Relaxed structures: Pm-3n V3Sb(110) on P-3m1 TiTe2(0001)

4 cells of V3Sb(110) on 11 of TiTe2(0001), with [001] along [5-4-10]; the film is strained by +3.5% and −3.0% in the plane and +0.4% along its normal. The learned potential PET-MAD placed the film on the substrate, for up to three pairs of terminations. DFT then relaxed up to 6 Å on each side of the interface, with the rest of the substrate held and the rest of the film rigid, and the same atoms of each slab alone.

The interface (32 Sb, 44 Te, 22 Ti and 96 V atoms), relaxed in r2SCAN+rVV10:
194
Lattice="-1.8912 9.8268 0 -13.2381 -3.2756 0 0 0 38.4" pbc="T T F"
Te -11.353 -2.188 6.995
Te -13.245 1.087 6.995
Te -9.462 1.087 6.995
Te -5.68 1.087 6.995
Te -1.898 1.087 6.995
Te -11.353 4.363 6.995
Te -7.571 4.363 6.995
Te -3.789 4.363 6.995
Te -9.462 7.639 6.995
Te -5.68 7.639 6.995
Te -1.898 7.639 6.995
Ti -11.358 -0.014 8.712
Ti -7.576 -0.014 8.712
Ti -3.793 -0.014 8.712
Ti -13.249 3.262 8.712
Ti -9.467 3.262 8.712
Ti -5.684 3.262 8.712
Ti -1.902 3.262 8.712
Ti -11.358 6.538 8.712
Ti -7.576 6.538 8.712
Ti -3.793 6.538 8.712
Ti -1.902 9.813 8.712
Te -13.246 -1.093 10.419
Te -9.463 -1.093 10.419
Te -5.681 -1.093 10.419
Te -11.354 2.182 10.419
Te -7.572 2.182 10.419
Te -3.79 2.182 10.419
Te -13.246 5.458 10.419
Te -9.463 5.458 10.419
Te -5.681 5.458 10.419
Te -1.899 5.458 10.419
Te -3.79 8.733 10.419
Te -11.344 4.515 13.336
Te -9.439 7.652 13.523
Te -11.427 -2.273 13.608
Te -13.335 0.922 13.612
Te -1.906 0.894 13.689
Te -5.634 0.988 13.684
Te -3.718 4.374 13.656
Te -1.949 7.686 13.678
Te -9.504 1.176 13.757
Te -5.743 7.641 13.809
Te -7.559 4.551 13.918
Ti -13.069 3.274 14.945
Ti -11.413 -0.118 15.19
Ti -5.502 3.199 15.183
Ti -11.285 6.617 15.189
Ti -7.584 -0.192 15.271
Ti -9.744 3.657 15.256
Ti -1.865 2.888 15.394
Ti -3.817 6.643 15.387
Ti -3.722 -0.062 15.528
Ti -7.756 6.844 15.54
Ti -1.902 9.809 15.503
Te -7.773 2.238 16.522
Te -1.721 5.341 16.56
Te -13.008 5.197 16.85
Te -11.38 2.134 16.979
Te -9.62 -1.128 17.056
Te -3.904 2.27 17.07
Te -12.993 -1.173 17.26
Te -5.681 5.371 17.255
Te -5.762 -0.694 17.358
Te -9.64 5.753 17.397
Te -3.788 8.563 17.474
V -9.346 3.271 18.367
V -8.1 0.505 18.483
V -13.528 1.174 18.546
V -1.927 1.251 18.461
V -6.286 2.875 18.556
V -14.621 6.221 18.585
V -7.473 6.86 18.575
V -2.642 6.402 18.704
V -11.803 5.232 19.32
V -3.743 -0.518 19.433
V -10.689 0.458 19.374
V -10.333 -2.072 19.521
V -5.089 6.926 19.515
V -4.147 2.079 19.628
V -11.434 2.778 19.566
V -4.686 4.505 19.661
V -13.039 -1.493 20.028
V -6.285 0.266 20.079
V -9.54 6.953 20.116
V -14.054 3.394 20.168
V -2 3.82 20.161
V -7.343 4.987 20.212
V -2.919 8.679 20.185
V -8.453 2.116 20.285
Sb -8.78 -0.499 21.058
Sb -12.753 1.071 21.133
Sb -9.849 4.375 21.059
Sb -13.667 6.043 21.106
Sb -7.096 7.697 21.116
Sb -2.224 1.142 21.151
Sb -6.071 2.789 21.258
Sb -3.215 6.072 21.266
V -11.335 -1.143 21.895
V -11.13 6.696 21.918
V -4.76 0.488 21.983
V -10.235 1.73 21.972
V -3.549 3.421 22.009
V -12.361 3.771 21.966
V -5.757 5.445 21.998
V -4.59 8.356 21.993
V -7.496 1.132 22.838
V -0.877 2.778 22.846
V -8.468 6.029 22.799
V -1.798 7.731 22.848
V -7.025 -1.323 22.909
V -0.39 0.314 22.901
V -7.994 3.602 22.912
V -1.326 5.231 22.928
V -9.727 -0.665 23.677
V -3.115 0.969 23.728
V -11.865 1.308 23.709
V -10.68 4.239 23.692
V -12.813 6.221 23.695
V -6.199 7.859 23.71
V -5.236 2.954 23.781
V -4.074 5.885 23.779
Sb -12.221 -1.319 24.583
Sb -5.602 0.319 24.583
Sb -9.384 1.958 24.584
Sb -13.166 3.594 24.583
Sb -2.765 3.596 24.584
Sb -6.548 5.232 24.583
Sb -10.329 6.872 24.584
Sb -3.71 8.51 24.584
V -8.099 -0.322 25.453
V -13.505 0.963 25.451
V -1.48 1.316 25.453
V -6.885 2.6 25.451
V -9.045 4.591 25.453
V -14.45 5.876 25.451
V -2.426 6.229 25.453
V -7.831 7.514 25.451
V -10.803 0.32 26.285
V -4.184 1.958 26.285
V -11.749 5.234 26.285
V -5.13 6.872 26.285
V -10.331 -2.137 26.358
V -3.712 -0.499 26.358
V -11.277 2.777 26.358
V -4.658 4.415 26.358
V -13.043 -1.492 27.193
V -6.424 0.146 27.193
V -8.566 2.134 27.195
V -13.988 3.421 27.193
V -1.947 3.771 27.195
V -7.369 5.059 27.193
V -9.511 7.047 27.195
V -2.892 8.685 27.195
Sb -8.913 -0.5 28.032
Sb -12.695 1.141 28.032
Sb -2.294 1.138 28.032
Sb -6.076 2.779 28.032
Sb -9.859 4.414 28.032
Sb -13.641 6.054 28.032
Sb -3.24 6.051 28.032
Sb -7.022 7.692 28.032
V -11.36 -1.128 28.949
V -4.741 0.51 28.949
V -10.251 1.771 28.946
V -3.632 3.409 28.946
V -12.305 3.785 28.949
V -5.686 5.423 28.949
V -11.196 6.685 28.946
V -4.578 8.323 28.946
V -7.492 1.138 29.679
V -0.873 2.775 29.679
V -8.438 6.051 29.679
V -1.819 7.689 29.679
V -7.023 -1.318 29.772
V -0.404 0.32 29.772
V -7.969 3.595 29.772
V -1.349 5.233 29.772
V -9.671 -0.685 30.625
V -3.052 0.953 30.625
V -11.938 1.322 30.626
V -5.319 2.959 30.626
V -10.617 4.228 30.625
V -3.998 5.866 30.625
V -12.884 6.235 30.626
V -6.265 7.873 30.626
Sb -12.243 -1.303 31.524
Sb -5.624 0.335 31.524
Sb -9.365 1.937 31.521
Sb -13.189 3.611 31.524
Sb -2.746 3.575 31.521
Sb -6.57 5.248 31.524
Sb -10.311 6.851 31.521
Sb -3.692 8.488 31.521

The strained slab of Pm-3n V3Sb(110) alone (32 Sb and 96 V atoms), relaxed in r2SCAN+rVV10:
128
Lattice="-1.8912 9.8268 0 -13.2381 -3.2756 0 0 0 25.92" pbc="T T F"
V -8.199 -0.332 6.506
V -13.396 0.933 6.505
V -1.586 1.411 6.505
V -6.749 2.463 6.505
V -9.162 4.703 6.504
V -14.32 5.734 6.506
V -2.519 6.207 6.505
V -7.719 7.491 6.505
V -4.177 1.956 7.337
V -11.738 5.228 7.337
V -10.318 -2.103 7.379
V -3.709 -0.533 7.379
V -10.793 0.318 7.36
V -11.277 2.748 7.38
V -4.643 4.442 7.379
V -5.122 6.874 7.359
V -13.07 -1.516 7.845
V -6.445 0.128 7.846
V -8.52 2.144 7.848
V -14.009 3.401 7.846
V -1.912 3.787 7.839
V -7.397 5.039 7.846
V -9.476 7.061 7.842
V -2.848 8.7 7.845
Sb -8.852 -0.491 9.048
Sb -12.74 1.124 9.045
Sb -2.248 1.141 9.033
Sb -6.105 2.772 9.034
Sb -9.811 4.414 9.034
Sb -13.669 6.046 9.033
Sb -3.18 6.062 9.047
Sb -7.067 7.676 9.046
V -11.372 -1.138 9.839
V -4.759 0.494 9.843
V -10.219 1.771 9.839
V -3.594 3.417 9.844
V -12.322 3.768 9.843
V -5.7 5.415 9.839
V -11.157 6.69 9.844
V -4.547 8.324 9.839
V -7.481 1.14 10.709
V -0.873 2.77 10.71
V -8.437 6.045 10.71
V -1.808 7.691 10.709
V -7.013 -1.32 10.802
V -0.395 0.317 10.783
V -7.959 3.593 10.784
V -1.34 5.231 10.801
V -9.753 -0.678 11.585
V -3.131 0.959 11.578
V -11.839 1.314 11.584
V -5.222 2.952 11.579
V -10.695 4.235 11.578
V -4.079 5.873 11.585
V -12.787 6.228 11.579
V -6.165 7.865 11.584
Sb -12.214 -1.321 12.451
Sb -5.595 0.317 12.451
Sb -9.377 1.956 12.451
Sb -13.16 3.592 12.451
Sb -2.758 3.594 12.451
Sb -6.541 5.23 12.451
Sb -10.323 6.87 12.451
Sb -3.704 8.508 12.451
V -8.093 -0.324 13.32
V -13.498 0.961 13.318
V -1.474 1.313 13.32
V -6.879 2.598 13.318
V -9.039 4.589 13.32
V -14.444 5.874 13.318
V -2.419 6.227 13.32
V -7.824 7.512 13.318
V -10.325 -2.139 14.226
V -3.706 -0.501 14.226
V -10.797 0.318 14.152
V -4.178 1.956 14.152
V -11.27 2.775 14.226
V -4.651 4.412 14.226
V -11.742 5.232 14.152
V -5.123 6.87 14.152
V -13.036 -1.494 15.061
V -6.417 0.143 15.061
V -8.559 2.131 15.062
V -13.982 3.419 15.061
V -1.94 3.769 15.062
V -7.363 5.057 15.061
V -9.505 7.045 15.062
V -2.886 8.683 15.062
Sb -8.906 -0.502 15.9
Sb -12.689 1.139 15.899
Sb -2.288 1.136 15.9
Sb -6.07 2.776 15.899
Sb -9.852 4.411 15.9
Sb -3.233 6.049 15.9
Sb -13.634 6.052 15.899
Sb -7.015 7.69 15.899
V -11.353 -1.13 16.817
V -4.734 0.508 16.817
V -10.245 1.769 16.813
V -3.625 3.407 16.813
V -12.299 3.783 16.817
V -5.68 5.421 16.817
V -11.19 6.683 16.813
V -4.571 8.321 16.813
V -7.486 1.135 17.547
V -0.867 2.773 17.547
V -8.431 6.049 17.547
V -1.812 7.687 17.547
V -7.016 -1.32 17.639
V -0.397 0.318 17.639
V -7.962 3.593 17.639
V -1.343 5.231 17.639
V -9.665 -0.687 18.493
V -3.045 0.951 18.493
V -11.932 1.32 18.493
V -5.313 2.957 18.493
V -10.61 4.226 18.493
V -3.991 5.864 18.493
V -12.877 6.233 18.493
V -6.258 7.871 18.493
Sb -12.237 -1.305 19.392
Sb -5.618 0.333 19.392
Sb -9.359 1.935 19.389
Sb -13.182 3.609 19.392
Sb -2.74 3.573 19.389
Sb -6.563 5.246 19.392
Sb -10.304 6.849 19.389
Sb -3.685 8.486 19.389
